Relaxed surfaces of CsGe9Ni27Te18 (R3m)

Miller indices refer to the conventional cell with roughly a = 11.7 Å, c = 31.6 Å. A slab's termination, or an adsorbate's site, needn't be the most stable one. Unless it was free, the lattice is the bulk crystal's, which may come from another functional.

A (0001) slab (1 Cs, 9 Ge, 27 Ni and 18 Te atoms), relaxed in r2SCAN+rVV10 with the first 36 atoms held:
55
Lattice="11.705 0 0 -5.8525 10.1368 0 0 0 24.235" pbc="T T F"
Ge 0 0 10.787
Ni 1.95 1.126 10.758
Ni 5.853 1.122 10.804
Ni 9.755 1.126 10.758
Ge -1.947 3.378 10.79
Ge 1.947 3.378 10.79
Ge 5.853 3.379 10.769
Ni 0 4.503 10.81
Ni 3.898 4.508 10.804
Ni 7.807 4.508 10.804
Ge -3.901 6.761 10.79
Ge 0 6.758 10.817
Ge 3.901 6.761 10.79
Ni -1.953 7.885 10.81
Ni 1.953 7.885 10.81
Ni 5.853 7.885 10.758
Ge -1.953 10.134 10.79
Ge 1.953 10.134 10.79
Ni 0 2.251 12.124
Ni 3.926 2.267 12.106
Ni 7.779 2.267 12.106
Ni -1.95 5.632 12.149
Ni 1.95 5.632 12.149
Ni 5.853 5.603 12.106
Ni -3.903 9.011 12.124
Ni 0 9.009 12.149
Ni 3.903 9.011 12.124
Te 2.009 1.16 13.325
Te 9.696 1.16 13.325
Te 5.853 7.817 13.325
Te 5.853 1.132 13.377
Te 0 4.502 13.388
Te 3.907 4.502 13.377
Te 7.798 4.502 13.377
Te -1.953 7.886 13.388
Te 1.953 7.886 13.388
Te 1.952 1.127 8.203
Te 5.853 1.117 8.222
Te 9.753 1.127 8.203
Te 0 4.513 8.227
Te 3.894 4.51 8.222
Te 7.811 4.51 8.222
Te -1.944 7.88 8.227
Te 1.944 7.88 8.227
Te 5.853 7.883 8.203
Ni 0 2.258 9.452
Ni 3.906 2.255 9.455
Ni 7.799 2.255 9.455
Ni -1.948 5.633 9.478
Ni 1.948 5.633 9.478
Ni 5.853 5.627 9.455
Ni -3.897 9.008 9.452
Ni 0 9.007 9.478
Ni 3.897 9.008 9.452
Cs 0 0 16.125

A (0001) slab (2 Cs, 18 Ge, 54 Ni and 36 Te atoms), relaxed in r2SCAN+rVV10 with the first 72 atoms held:
110
Lattice="11.705 0 0 0 20.2737 0 0 0 26.8904" pbc="T T F"
Ni 0 2.252 12.095
Ni 3.933 2.271 12.139
Ni 7.772 2.271 12.139
Ni 1.957 5.628 12.095
Ni 5.853 5.595 12.139
Ni 9.748 5.628 12.095
Ni 0 9.018 12.095
Ni 3.902 9.011 12.095
Ni 7.803 9.011 12.095
Ni 1.92 12.408 12.139
Ni 5.853 12.389 12.095
Ni 9.785 12.408 12.139
Ni 0 15.732 12.139
Ni 3.896 15.765 12.095
Ni 7.809 15.765 12.095
Ni 1.95 19.148 12.095
Ni 9.755 19.148 12.095
Ni 5.853 19.154 12.095
Ge 0 0 13.424
Ge 3.905 -0.001 13.445
Ge 7.8 -0.001 13.445
Ge 1.952 3.382 13.445
Ge 9.753 3.382 13.445
Ni 0 4.507 13.413
Ge 0 6.758 13.442
Ge 3.899 6.755 13.445
Ge 7.806 6.755 13.445
Ni 1.95 7.884 13.413
Ni 9.755 7.884 13.413
Ge 1.947 10.136 13.445
Ge 5.853 10.137 13.424
Ge 9.758 10.136 13.445
Ge 3.901 13.519 13.445
Ge 7.804 13.519 13.445
Ni 5.853 14.643 13.413
Ge 1.953 16.892 13.445
Ge 5.853 16.895 13.442
Ge 9.752 16.892 13.445
Ni 3.903 18.02 13.413
Ni 7.802 18.02 13.413
Ni 1.955 1.129 13.459
Ni 5.853 1.124 13.466
Ni 9.75 1.129 13.459
Ge 5.853 3.379 13.472
Ni 3.899 4.507 13.466
Ni 7.806 4.507 13.466
Ni 5.853 7.88 13.459
Ni 0 11.261 13.466
Ni 3.898 11.266 13.459
Ni 7.807 11.266 13.459
Ge 0 13.516 13.472
Ni 1.953 14.643 13.466
Ni 9.752 14.643 13.466
Ni 0 18.016 13.459
Ni 0 2.224 14.761
Ni 3.903 2.253 14.804
Ni 7.802 2.253 14.804
Ni 1.949 5.632 14.779
Ni 5.853 5.63 14.804
Ni 9.756 5.632 14.779
Ni 0 9.009 14.779
Ni 3.926 9.025 14.761
Ni 7.779 9.025 14.761
Ni 1.95 12.39 14.804
Ni 5.853 12.361 14.761
Ni 9.755 12.39 14.804
Ni 0 15.767 14.804
Ni 3.903 15.769 14.779
Ni 7.802 15.769 14.779
Ni 5.853 19.146 14.779
Ni 1.926 19.162 14.761
Ni 9.779 19.162 14.761
Cs 0 0.001 8.013
Te 0 4.513 10.848
Te 3.905 18.018 10.849
Te 7.8 18.018 10.849
Te 5.853 1.137 10.873
Te 2.001 1.158 10.881
Te 9.704 1.158 10.881
Te 3.912 4.51 10.874
Te 7.793 4.51 10.874
Te 1.951 7.887 10.853
Te 5.853 7.865 10.879
Te 9.754 7.887 10.853
Te 0 11.271 10.876
Te 3.883 11.273 10.879
Te 7.822 11.273 10.879
Te 1.946 14.63 10.874
Te 5.853 14.64 10.854
Te 9.759 14.63 10.874
Te 0 17.962 10.88
Te 1.948 1.115 16.028
Te 5.853 1.116 16.036
Te 9.757 1.115 16.028
Te 0 4.455 16
Te 3.898 4.506 16.042
Te 7.807 4.506 16.042
Te 1.993 7.91 16.002
Te 5.853 7.893 16.028
Te 9.712 7.91 16.002
Te 0 11.263 16.042
Te 3.911 11.269 16.027
Te 7.794 11.269 16.027
Te 1.957 14.649 16.036
Te 5.853 14.632 16.003
Te 9.748 14.649 16.036
Te 0 18.028 16.027
Te 3.89 18.027 16.003
Te 7.815 18.027 16.003
Cs 0 6.756 18.88

A (11-23) slab (3 Cs, 27 Ge, 81 Ni and 54 Te atoms), relaxed in r2SCAN+rVV10 with the first 79 atoms held:
165
Lattice="12.4955 0 0 5.4823 19.5184 0 0 0 32.5469" pbc="T T F"
Ni 3.98 1.227 12.873
Ge 5.208 5.557 12.88
Ni 5.812 7.729 12.876
Ge 7.01 12.07 12.865
Ni 7.595 14.244 12.851
Ge 8.822 18.58 12.856
Te 1.806 5.346 13.312
Te 3.609 11.857 13.303
Te 5.441 18.32 13.391
Ni 5.719 3.075 13.527
Ni 7.526 9.587 13.515
Ni 9.345 16.123 13.506
Ni 1.613 0.717 13.913
Ni 3.487 7.191 13.908
Ni 5.266 13.733 13.919
Te 6.141 0.609 14.125
Te 7.981 7.121 14.13
Te 9.772 13.704 14.1
Ge 3.357 2.569 14.573
Ni 3.983 4.73 14.583
Ge 5.187 9.073 14.568
Ni 5.768 11.249 14.554
Ge 7.011 15.576 14.572
Ni 7.631 17.743 14.581
Te 12.447 2.355 15.013
Te 14.343 8.8 14.98
Te 16.122 15.364 15.029
Ni 3.863 0.07 15.189
Ni 5.719 6.582 15.231
Ni 7.526 13.094 15.218
Cs 11.433 10.828 15.423
Ni 1.617 4.229 15.613
Ni 3.44 10.733 15.619
Ni 5.285 17.215 15.667
Te 6.151 4.12 15.837
Te 9.801 17.138 15.825
Te 7.89 10.618 15.855
Ni 2.112 1.747 16.261
Ge 3.357 6.073 16.274
Ni 3.98 8.239 16.278
Ge 5.187 12.585 16.273
Ni 5.812 14.745 16.283
Ge 7.011 19.09 16.278
Te 12.447 5.859 16.715
Te 14.343 12.429 16.742
Te 16.122 18.862 16.727
Ni 3.87 3.592 16.926
Ni 5.667 10.092 16.937
Ni 7.546 16.598 16.937
Ni 12.279 1.223 17.323
Ni 14.109 7.737 17.323
Ni 15.983 14.267 17.344
Te 4.29 1.1 17.457
Te 6.141 7.637 17.538
Te 7.981 14.136 17.537
Ge 1.528 3.081 17.978
Ni 2.112 5.255 17.964
Ge 3.34 9.591 17.969
Ni 3.98 11.756 17.986
Ge 5.208 16.086 17.993
Ni 5.812 18.258 17.99
Te 10.623 2.868 18.416
Te 14.301 15.875 18.426
Te 12.454 9.331 18.504
Ni 2.044 0.598 18.629
Ni 3.863 7.134 18.62
Ni 5.719 13.604 18.641
Ni 12.279 4.744 19.032
Ni 14.109 11.246 19.027
Ni 15.983 17.72 19.021
Te 4.29 4.715 19.213
Te 6.141 11.138 19.238
Te 7.981 17.65 19.244
Ge 12.2 0.084 19.681
Ni 12.781 2.26 19.668
Ge 14.024 6.586 19.685
Ni 14.644 8.753 19.694
Ge 15.853 13.099 19.686
Ni 16.478 15.259 19.696
Te 3.846 1.303 8.178
Te 5.658 7.777 8.182
Te 7.453 14.33 8.189
Ni 7.054 9.567 9.046
Ni 5.271 3.067 9.07
Ni 8.892 16.093 9.052
Ni 5.879 0.524 9.334
Ni 7.693 7.007 9.329
Ge 8.842 11.311 9.318
Ni 9.491 13.533 9.322
Ge 7.085 4.776 9.372
Ge 10.699 17.83 9.355
Te 3.726 4.828 9.849
Te 5.52 11.333 9.846
Te 7.35 17.852 9.854
Cs 10.999 2.976 9.97
Ni 9.132 8.994 10.205
Ni 7.348 2.497 10.298
Ni 10.962 15.51 10.261
Ni 3.51 0.193 10.512
Ni 5.352 6.691 10.512
Ni 7.143 13.208 10.501
Te 7.971 0.152 10.592
Te 9.787 6.669 10.605
Te 11.579 13.176 10.58
Ge 5.203 1.942 11.128
Ge 7.019 8.448 11.116
Ge 8.832 14.967 11.111
Ni 5.793 4.211 11.212
Ni 7.592 10.723 11.19
Ni 9.431 17.236 11.197
Te 1.824 1.815 11.601
Te 3.662 8.303 11.591
Te 5.457 14.832 11.597
Ni 7.544 6.088 11.81
Ni 9.344 12.615 11.794
Ni 11.204 19.107 11.793
Ni 3.455 3.714 12.223
Ni 5.26 10.217 12.216
Ni 7.088 16.731 12.22
Te 9.816 10.141 12.259
Te 11.646 16.652 12.344
Te 8.003 3.642 12.401
Te 14.295 19.406 20.118
Te 10.611 6.417 20.176
Te 12.438 12.917 20.184
Ni 2.04 4.123 20.323
Ni 3.876 10.625 20.343
Ni 5.724 17.116 20.341
Ni 10.447 1.751 20.732
Ni 14.11 14.78 20.74
Ni 12.282 8.25 20.796
Te 2.435 1.651 20.941
Te 4.276 8.155 20.955
Te 6.109 14.646 20.966
Ni 12.793 5.756 21.343
Ni 14.625 12.269 21.341
Ni 16.463 18.761 21.334
Ge 12.106 3.512 21.415
Ge 13.962 10.019 21.432
Ge 15.791 16.514 21.426
Te 8.819 3.435 21.897
Te 12.477 16.441 21.933
Ni 12.64 1.138 22.029
Te 10.67 9.923 21.962
Ni 16.307 14.15 22.043
Ni 14.485 7.647 22.05
Ni 14.24 18.107 22.232
Ni 10.572 5.096 22.258
Ni 12.416 11.589 22.268
Cs 5.885 0.895 22.516
Te 2.38 5.201 22.707
Te 4.219 11.712 22.704
Te 6.046 18.215 22.709
Ge 10.158 0.413 23.153
Ni 10.777 2.637 23.191
Ge 12.017 6.92 23.193
Ni 12.64 9.151 23.225
Ge 13.854 13.432 23.188
Ni 14.444 15.665 23.204
Ni 12.632 4.5 23.482
Ni 14.477 11.02 23.494
Ni 16.298 17.523 23.481
Te 12.901 2.25 24.37
Te 14.786 8.767 24.366
Te 16.582 15.273 24.366

A (11-26) slab (3 Cs, 27 Ge, 81 Ni and 54 Te atoms), relaxed in r2SCAN+rVV10 with the first 80 atoms held:
165
Lattice="17.1215 0 0 -8.0021 18.6276 0 0 0 30.6769" pbc="T T F"
Cs 13.462 2.106 12.733
Ni 4.024 4.183 12.748
Ge 2.232 8.314 12.731
Ni 1.326 10.375 12.71
Ge -0.446 14.519 12.718
Ni -1.316 16.602 12.743
Ge 4.918 2.113 12.754
Ni 2.35 2.216 13.044
Ni -0.379 8.422 13.036
Ni -3.04 14.63 13.032
Te 5.622 8.507 13.277
Te -0.156 2.343 13.403
Te 8.277 2.328 13.362
Te -2.909 8.561 13.429
Te 2.929 14.745 13.358
Te -5.589 14.763 13.408
Ni 6.624 0.395 13.744
Ni 3.941 6.598 13.726
Ni 1.252 12.827 13.712
Ge 2.236 4.639 14.034
Ni 1.326 6.7 14.012
Ge -0.433 10.843 14.037
Ni -1.316 12.916 14.05
Ge -3.103 17.057 14.038
Ni 4.024 0.501 14.053
Ni -0.373 4.743 14.336
Ni -5.705 17.167 14.331
Ni -3.028 10.938 14.389
Te 2.874 11.115 14.619
Te 5.606 4.863 14.667
Te 11.554 11.084 14.728
Te 0.268 17.271 14.658
Te 8.87 17.291 14.709
Te 14.207 4.961 14.751
Ni 3.958 2.926 15.047
Ni 1.276 9.128 15.028
Ni -1.381 15.327 14.999
Ge 2.236 0.957 15.339
Ni 1.357 3.032 15.347
Ge -0.433 7.172 15.338
Ge -3.103 13.378 15.342
Ni -4.01 15.44 15.317
Ni -1.308 9.244 15.354
Ni -0.373 1.066 15.639
Ni -5.705 13.478 15.639
Ni -3.028 7.32 15.672
Te 5.606 1.181 15.972
Te 2.874 7.327 15.962
Te 11.554 7.419 16.027
Te 0.268 13.602 15.958
Te 8.87 13.619 16.01
Te 14.207 1.158 16.098
Ni 1.252 5.426 16.335
Ni -4.061 17.868 16.334
Ni -1.378 11.666 16.352
Ge -0.446 3.486 16.628
Cs 5.46 9.701 16.643
Ge -5.77 15.909 16.641
Ni -6.676 17.97 16.62
Ni -1.316 5.569 16.654
Ge -3.084 9.708 16.664
Ni -3.978 11.778 16.659
Ni 14.082 3.597 16.942
Ni 8.741 16.017 16.946
Ni 11.469 9.811 16.954
Te -2.38 16.102 17.187
Te 2.929 3.713 17.268
Te 11.533 3.73 17.318
Te 0.275 9.923 17.272
Te 8.963 9.938 17.313
Te 6.21 16.156 17.339
Ni 1.252 1.795 17.622
Ni -4.061 14.194 17.636
Ni -1.378 7.99 17.654
Ge 14.018 6.025 17.948
Ge 11.356 12.234 17.944
Ni 10.445 14.295 17.922
Ge 8.687 18.438 17.947
Ni 15.806 1.884 17.96
Ni 13.143 8.096 17.963
Te -0.08 17.18 8.242
Te 5.305 4.74 8.262
Te 2.658 10.944 8.251
Cs -3.726 13.018 8.651
Ni 7.644 0.687 9.387
Ni 4.975 6.883 9.367
Ni 2.341 13.09 9.371
Te -0.099 13.44 9.437
Te 5.202 1.04 9.49
Te 2.525 7.224 9.472
Ni 1.541 17.603 10.035
Ge 7.827 3.083 10.095
Ni 6.92 5.21 10.062
Ge 5.128 9.289 10.072
Ni 4.249 11.423 10.069
Ge 2.455 15.484 10.062
Ni 2.35 9.589 10.445
Ni -0.343 15.793 10.448
Ni 5.041 3.396 10.465
Te 2.492 3.49 10.808
Te -0.211 9.686 10.793
Te -2.899 15.947 10.816
Ni 6.479 7.51 11.203
Ni 9.143 1.312 11.27
Ni 3.791 13.738 11.27
Ge 4.997 5.694 11.398
Ge 2.327 11.901 11.395
Ge -0.345 18.114 11.4
Ni 6.682 1.623 11.482
Ni 3.991 7.815 11.456
Ni 1.327 14.023 11.459
Ni 2.286 5.88 11.731
Ni -0.394 12.091 11.718
Ni -3.038 18.329 11.745
Te 2.893 18.362 11.944
Te 8.262 6.019 11.961
Te 5.585 12.242 11.973
Te -0.251 6.022 12.103
Te -5.566 18.452 12.117
Te -2.925 12.199 12.161
Ni 6.621 4.062 12.444
Ni 3.942 10.265 12.424
Ni 1.254 16.438 12.425
Ni 11.409 6.131 18.241
Ni 8.732 12.33 18.254
Ni 6.074 18.527 18.3
Te 2.914 0.042 18.542
Te 0.253 6.232 18.575
Te -2.4 12.469 18.57
Te 11.518 0.078 18.75
Te 8.85 6.309 18.701
Te 6.161 12.556 18.804
Ni -6.721 16.728 18.924
Ni -1.405 4.31 18.951
Ni -4.03 10.525 18.953
Ni 13.136 4.412 19.198
Ni 10.508 10.621 19.217
Ni 7.826 16.835 19.217
Ge 14.018 2.237 19.282
Ge 11.36 8.431 19.287
Ge 8.685 14.647 19.273
Ni 11.675 2.414 19.411
Ni 9.018 8.635 19.419
Ni 6.345 14.88 19.455
Te -5.097 14.959 19.848
Te 0.234 2.544 19.868
Te -2.426 8.741 19.883
Ni 15.672 0.619 20.239
Ni 13 6.818 20.224
Ni 10.357 13.031 20.211
Ni 13.046 0.527 20.629
Ge 11.298 4.606 20.589
Ni 10.365 6.714 20.603
Ge 8.665 10.824 20.601
Ni 7.748 12.939 20.643
Ge 5.994 17.05 20.619
Te 14.588 5.064 21.196
Te 11.946 11.271 21.202
Te 9.291 17.5 21.188
Ni 13.139 3.065 21.295
Ni 10.491 9.266 21.301
Ni 7.862 15.49 21.306
Te 14.501 1.386 22.42
Te 11.815 7.551 22.413
Te 9.213 13.798 22.416

A (12-32) slab (3 Cs, 27 Ge, 81 Ni and 54 Te atoms), relaxed in r2SCAN+rVV10 with the first 61 atoms held:
165
Lattice="17.1215 0 0 6.8848 19.564 0 0 0 28.9487" pbc="T T F"
Ni 6.295 3.949 12.552
Ni 8.911 4.239 12.643
Ni 14.28 10.487 12.559
Ni 22.299 16.991 12.555
Ni 7.793 17.281 12.645
Ni 16.882 10.792 12.654
Ge 10.669 5.583 13.062
Ni 13.264 5.938 13.144
Ge 18.685 12.088 13.061
Ge 9.552 18.623 13.069
Ni 21.279 12.406 13.16
Ni 12.147 18.962 13.204
Te 23.366 19.252 13.201
Te 7.362 6.174 13.313
Te 15.804 6.282 13.278
Te 15.31 12.736 13.264
Te 6.706 12.786 13.28
Te 14.686 19.32 13.291
Ni 3.612 1.404 13.801
Ni 11.615 7.926 13.799
Ni 19.62 14.397 13.785
Ni 6.213 1.717 13.896
Ni 14.215 8.237 13.9
Ni 22.249 14.719 13.886
Ge 8 3.018 14.304
Ge 16.003 9.538 14.309
Ge 6.887 16.059 14.306
Ni 10.61 3.322 14.402
Ni 18.612 9.843 14.401
Ni 9.498 16.368 14.403
Te 4.63 3.659 14.505
Te 13.151 3.784 14.477
Te 12.632 10.179 14.509
Te 20.619 16.612 14.479
Te 12.028 16.766 14.527
Te 4.031 10.266 14.604
Ni 16.986 11.867 15.01
Ni 7.843 18.385 15.035
Ni 8.984 5.331 15.057
Ni 11.552 5.671 15.134
Ni 19.555 12.19 15.142
Ni 10.427 18.715 15.138
Cs 13.896 0.456 15.548
Ge 13.34 6.98 15.547
Ge 21.342 13.501 15.549
Ge 5.318 0.477 15.554
Ni 7.887 0.771 15.646
Ni 15.942 7.28 15.636
Ni 6.822 13.798 15.648
Te 1.96 1.093 15.747
Te 9.969 7.604 15.749
Te 17.971 14.128 15.74
Te 10.393 1.135 15.76
Te 18.488 7.656 15.764
Te 9.369 14.18 15.758
Ni 6.278 2.799 16.282
Ni 14.297 9.302 16.278
Ni 22.299 15.824 16.275
Ni 8.88 3.103 16.377
Ni 16.913 9.592 16.368
Ni 7.793 16.114 16.366
Te 10.614 3.694 8.248
Ni 8.263 3.286 8.539
Ni 9.24 5.636 8.792
Ni 6.712 5.221 9.092
Ge 10.999 7.015 9.208
Te 7.659 7.444 9.174
Te 7.836 1.043 9.418
Te 6.667 14.248 9.434
Te 15.726 7.647 9.489
Ni 13.347 7.216 9.708
Ni 21.431 13.856 9.742
Ni 5.461 0.618 9.799
Ni 6.321 2.931 10.053
Ni 14.368 9.617 10.057
Ni 22.421 16.175 10.087
Ni 3.881 2.51 10.342
Ni 11.796 9.066 10.313
Ni 19.904 15.704 10.421
Ge 7.132 17.467 10.421
Te 4.724 4.787 10.466
Ge 16.164 10.994 10.451
Te 20.996 11.597 10.515
Ge 8.155 4.305 10.556
Ni 10.644 4.528 10.697
Te 13.159 4.975 10.726
Te 12.685 11.302 10.696
Te 11.938 17.942 10.68
Te 20.796 17.925 10.656
Ni 18.582 11.097 10.894
Ni 9.507 17.563 10.914
Ni 3.556 0.293 11.34
Ni 8.982 6.512 11.295
Ni 19.525 13.404 11.34
Ni 11.579 6.857 11.456
Ni 17.062 12.982 11.525
Ni 7.986 19.462 11.474
Cs 4.992 8.325 11.59
Ge 5.4 1.669 11.831
Te 1.954 2.196 11.81
Ge 13.422 8.276 11.801
Ge 21.423 14.756 11.815
Ni 7.953 1.926 11.929
Ni 15.875 8.459 11.942
Ni 6.792 14.972 11.924
Te 17.964 15.283 11.851
Te 10.509 2.335 12.03
Te 9.972 8.781 11.958
Te 18.393 8.854 11.963
Te 9.332 15.341 12.007
Ni 12.129 17.846 16.841
Ge 10.751 4.457 16.852
Ni 13.24 4.718 16.883
Ge 18.733 10.921 16.945
Ni 4.103 11.278 16.921
Ge 9.6 17.449 16.877
Te 15.766 5.037 16.988
Te 15.362 11.542 16.968
Te 6.631 11.58 17.033
Te 14.597 18.242 17.02
Te 7.32 4.991 17.074
Te 23.373 18.034 17.053
Ni 3.65 0.215 17.461
Ni 11.623 6.72 17.495
Ni 19.619 13.237 17.49
Ni 14.247 7.051 17.571
Ni 5.115 13.588 17.579
Ni 6.413 0.664 17.771
Ni 10.683 2.366 17.895
Ge 16.11 8.371 18.088
Ni 18.587 8.643 18.081
Ge 6.974 14.902 18.082
Ni 9.456 15.174 18.102
Te 4.671 2.395 18.169
Te 11.975 15.698 18.188
Ge 8.237 1.993 18.312
Te 12.633 8.916 18.28
Te 3.931 9.135 18.292
Te 20.623 15.448 18.268
Te 13.046 2.611 18.482
Ni 9.148 4.255 18.554
Ni 17 10.632 18.739
Ni 7.898 17.142 18.747
Ni 11.703 4.581 19.045
Ni 10.537 17.533 19.02
Ni 15.969 6.23 19.121
Ni 19.778 11.103 19.143
Ni 6.832 12.776 19.164
Ge 13.554 5.884 19.447
Te 18.038 12.829 19.442
Ge 12.309 18.926 19.36
Te 8.955 19.384 19.418
Te 10.03 6.314 19.508
Te 18.395 6.407 19.454
Ge 4.47 12.452 19.512
Te 9.242 12.991 19.549
Ni 14.464 8.158 19.77
Ni 5.304 14.714 19.773
Cs 12.979 12.523 19.878
Ni 16.991 8.235 20.265
Ni 7.784 14.841 20.27
Ge 18.743 9.626 20.513
Ge 9.55 16.202 20.551
Te 6.287 16.723 20.766
Te 15.52 10.078 20.893

A (21-31) slab (3 Cs, 27 Ge, 81 Ni and 54 Te atoms), relaxed in r2SCAN+rVV10 with the first 73 atoms held:
165
Lattice="12.4955 0 0 -3.9514 26.2403 0 0 0 30.0315" pbc="T T F"
Ni 3.98 13.803 12.543
Ni -1.5 22.559 12.545
Ni 9.462 5.059 12.551
Te 1.848 12.412 12.797
Te 7.33 3.695 12.927
Te 8.819 21.182 12.86
Ge 10.669 3.203 12.972
Ge 5.187 11.949 12.97
Ge -0.274 20.713 12.967
Ni 0.513 2.06 13.231
Ni 7.526 10.808 13.234
Ni 2.063 19.569 13.229
Ni 5.266 9.395 13.549
Te 9.772 9.554 13.459
Ni -0.197 18.193 13.544
Te 4.318 18.364 13.505
Ni 10.748 0.651 13.561
Te 2.759 0.833 13.573
Ni 7.595 8.242 13.821
Ni 2.148 17.016 13.813
Ni -3.37 25.735 13.818
Te 5.434 6.89 14.132
Te -0.042 15.726 14.108
Te 6.965 24.382 14.126
Ge 8.84 6.412 14.242
Ge 3.34 15.147 14.241
Ge -2.125 23.904 14.235
Ni 11.202 5.28 14.498
Ni 5.667 14.028 14.497
Ni 0.237 22.773 14.496
Te 0.968 4.085 14.768
Ni 3.44 12.599 14.824
Te 7.89 12.855 14.765
Ni -1.995 21.347 14.791
Te 2.498 21.58 14.773
Ni 8.969 3.867 14.852
Cs -1.063 12.387 14.872
Ni 11.294 2.726 15.079
Ni 5.768 11.446 15.088
Ni 0.33 20.221 15.083
Te 9.109 1.364 15.4
Te 3.609 10.09 15.398
Te -1.856 18.855 15.387
Ge -0.002 0.871 15.503
Ge 7.01 9.615 15.507
Ge 1.529 18.366 15.508
Ni 3.863 17.193 15.749
Ni 9.352 8.474 15.767
Ni -1.619 25.951 15.797
Te -0.862 7.295 16.037
Te 6.141 16.034 16.034
Te 0.659 24.783 16.044
Ni 7.099 7.052 16.093
Ni 1.613 15.804 16.091
Ni 8.626 24.551 16.092
Ni 9.465 5.935 16.348
Ni -1.503 23.42 16.346
Ni 3.98 14.675 16.354
Te 8.861 22.029 16.601
Te 7.288 4.559 16.663
Te 1.848 13.312 16.73
Ge 10.69 4.09 16.771
Ge 5.187 12.82 16.776
Ge -0.295 21.566 16.774
Ni 0.532 2.946 17.032
Ni 7.526 11.677 17.034
Ni 2.044 20.425 17.037
Ni 10.767 1.569 17.347
Te 2.788 1.741 17.308
Te 4.29 19.171 17.263
Ni 5.266 10.268 17.365
Te 9.772 10.45 17.377
Ni -0.217 19.012 17.353
Te 11.695 5.293 8.339
Ni 9.56 6.391 8.47
Ni 9.75 3.852 8.615
Te 7.669 2.602 8.713
Ni 7.447 5.008 8.773
Ge 10.91 1.942 9.036
Te -1.372 25.916 9.441
Te 9.78 8.592 9.504
Ni 0.534 0.993 9.705
Ni 7.632 9.715 9.76
Ni 7.689 7.253 9.865
Ni -3.352 24.569 9.907
Te 5.567 5.969 10.03
Ni 5.5 8.405 10.024
Ni 6.933 25.947 10.034
Ge -2.107 22.691 10.324
Te 6.965 23.522 10.335
Ge 8.965 5.363 10.401
Ni 11.206 4.347 10.709
Cs 4.653 2.365 10.776
Te 7.899 11.905 10.804
Te 0.933 3.137 10.903
Te 2.351 20.645 10.895
Ni 0.197 21.784 10.94
Ni 8.969 2.972 11.016
Ni 5.746 13.015 11.014
Ni 5.814 10.541 11.203
Ni 0.391 19.189 11.211
Ni 11.29 1.799 11.326
Ni 3.625 11.664 11.323
Ni -1.899 20.463 11.281
Te 3.657 9.231 11.402
Te -1.77 18.046 11.496
Te 9.098 0.476 11.555
Ge 1.654 17.285 11.576
Ge 7.051 8.629 11.696
Ge -3.901 26.088 11.676
Ni 9.354 7.565 11.924
Ni -1.656 25.091 11.948
Te 6.014 15.198 12.066
Te 0.62 23.91 12.143
Te -0.859 6.382 12.215
Ni 3.81 16.308 12.184
Ni 7.086 6.184 12.273
Ni 8.634 23.666 12.32
Ni 1.709 14.929 12.541
Ni 0.62 0.387 17.582
Ni 2.139 17.806 17.597
Ni 7.767 8.992 17.736
Te 5.567 7.85 17.93
Te -0.073 16.509 17.909
Te 6.999 25.362 18.003
Ni 11.211 5.959 18.081
Ge -2.065 24.715 18.105
Ge 3.391 15.996 18.177
Ge 8.988 7.106 18.275
Ni 5.66 14.919 18.27
Ni 0.197 23.666 18.291
Ni 9.075 4.634 18.392
Te 7.872 13.699 18.527
Te 0.862 4.949 18.627
Ni 3.509 13.535 18.631
Ni -2.037 22.298 18.64
Te 2.42 22.497 18.621
Ni 0.289 21.079 18.842
Ni 11.387 3.508 18.989
Ni 5.855 12.324 18.958
Cs 6.112 21.831 19.034
Te 3.737 11.062 19.202
Te -1.937 19.806 19.185
Ni 2.365 0.421 19.345
Te 9.225 2.368 19.265
Ge 1.532 19.161 19.332
Ge 7.095 10.449 19.375
Ge 0.186 1.649 19.464
Ni 3.771 18.127 19.569
Ni -3.669 25.353 19.685
Ni 1.553 16.731 19.844
Te 6.008 16.901 19.833
Te 0.598 25.707 19.852
Ni -1.314 24.259 20.34
Te 1.882 14.277 20.449
Ni 4.02 15.534 20.372
Ni 1.985 21.116 20.63
Ge 5.285 13.672 20.695
Ge -0.144 22.321 20.749
Te -3.45 23.151 20.726
Ni -0.179 19.841 20.89
Te 4.04 20.019 21.414
Ni 1.953 18.769 21.609
Te -0.141 17.512 21.672
Ge 3.187 16.92 21.932
